Relaxed surfaces of KScS2 (R-3m)

Miller indices refer to the conventional cell with roughly a = 3.8 Å, c = 21.7 Å. A slab's termination, or an adsorbate's site, needn't be the most stable one. Unless it was free, the lattice is the bulk crystal's, which may come from another functional.

A (10-14) slab (6 K, 12 S and 6 Sc atoms), relaxed in r2SCAN+rVV10:
24
Lattice="3.8104 0 0 0 8.4506 0 0 0 30.0662" pbc="T T F"
K 1.905 3.235 7.699
S 0 5.79 7.764
S 0 0.76 8.186
Sc 1.905 7.407 8.243
S 1.905 7.47 10.711
Sc 0 0.835 10.79
K 0 4.983 10.777
S 1.905 2.568 10.976
S 0 0.759 13.397
Sc 1.905 2.52 13.613
K 1.905 6.734 13.666
S 0 4.285 13.839
S 1.905 2.448 16.227
K 0 8.449 16.4
Sc 0 4.212 16.453
S 1.905 5.974 16.669
S 0 4.164 19.09
K 1.905 1.749 19.289
Sc 1.905 5.898 19.276
S 0 7.714 19.355
Sc 0 7.777 21.823
S 1.905 5.973 21.88
S 1.905 0.943 22.302
K 0 3.498 22.367

A (10-17) slab (14 K, 28 S and 14 Sc atoms), relaxed in r2SCAN+rVV10:
56
Lattice="7.6208 0 0 -1.9052 10.5518 0 0 0 31.3543" pbc="T T F"
K 5.716 10.116 7.679
S 0.007 8.103 8.673
S 3.803 8.105 8.674
S 0.002 4.713 9.166
S 3.809 4.735 9.177
Sc 1.904 6.431 9.197
Sc 5.717 6.42 9.226
K 1.944 2.405 9.938
K 5.676 2.403 9.935
S 0 0.114 10.796
S 3.811 0.101 10.859
Sc 0.013 8.928 11.13
Sc 3.797 8.928 11.13
S 1.903 7.156 11.559
S 5.717 7.164 11.576
K 0 4.797 12.316
K 3.81 4.806 12.324
S 1.905 2.512 13.129
S 5.716 2.513 13.128
Sc 0 0.766 13.386
Sc 3.811 0.751 13.383
S -0.01 9.555 13.658
S 3.82 9.553 13.66
K 1.903 7.242 14.603
K 5.717 7.24 14.608
S 0.001 4.915 15.436
S 3.81 4.916 15.429
Sc 1.908 3.152 15.677
Sc 5.713 3.152 15.677
S -0.001 1.389 15.919
S 3.811 1.389 15.926
K -0.002 9.616 16.746
K 3.812 9.614 16.752
S 1.896 7.303 17.695
S 5.725 7.301 17.696
Sc 0 5.538 17.968
Sc 3.81 5.553 17.972
S 1.905 3.792 18.226
S 5.716 3.792 18.225
K 0 1.507 19.038
K 3.811 1.498 19.031
S -0.002 9.692 19.778
S 3.812 9.7 19.796
Sc 1.919 7.928 20.225
Sc 5.702 7.928 20.224
S 3.81 6.203 20.496
S 0 6.19 20.558
K 1.945 3.901 21.419
K 5.677 3.899 21.416
Sc -0.002 10.436 22.128
S -0.002 1.591 22.189
S 3.812 1.569 22.177
Sc 3.812 10.425 22.157
S 1.913 8.751 22.68
S 5.708 8.753 22.681
K 0 6.74 23.675

A (10-11) slab (10 K, 20 S and 10 Sc atoms), relaxed in r2SCAN+rVV10:
40
Lattice="7.5428 0 0 1.9249 7.3737 0 0 0 31.8711" pbc="T T F"
K 2.194 7.318 7.536
S 2.89 1.197 8.483
S 3.824 4.926 8.5
Sc 4.526 2.769 9.577
Sc 5.512 6.425 9.599
S 5.735 0.48 10.205
S 6.63 4.166 10.272
K 0.921 1.778 10.873
K 1.849 5.375 10.889
S 3.656 2.972 11.887
S 4.619 6.683 11.89
Sc 4.764 0.725 12.675
Sc 5.707 4.417 12.677
S 6.72 2.185 13.534
S 7.681 5.87 13.534
K 1.905 3.44 14.326
K 2.867 7.129 14.315
S 3.726 0.996 15.051
S 4.681 4.685 15.063
Sc 5.696 2.451 15.936
Sc 6.659 6.138 15.936
S 6.712 0.217 16.808
S 7.666 3.906 16.82
K 1.945 1.462 17.545
K 2.908 5.147 17.556
S 4.673 2.717 18.338
S 5.636 6.406 18.337
Sc 5.686 0.485 19.194
Sc 6.629 4.177 19.196
S 7.737 1.931 19.984
S 8.699 5.593 19.981
K 2.929 3.124 20.998
K 3.925 6.901 20.982
S 4.763 0.736 21.6
S 5.658 4.422 21.667
Sc 6.867 2.134 22.294
Sc 7.805 5.851 22.272
S 8.503 3.706 23.389
S 1.951 7.35 23.371
K 3.581 4.958 24.335
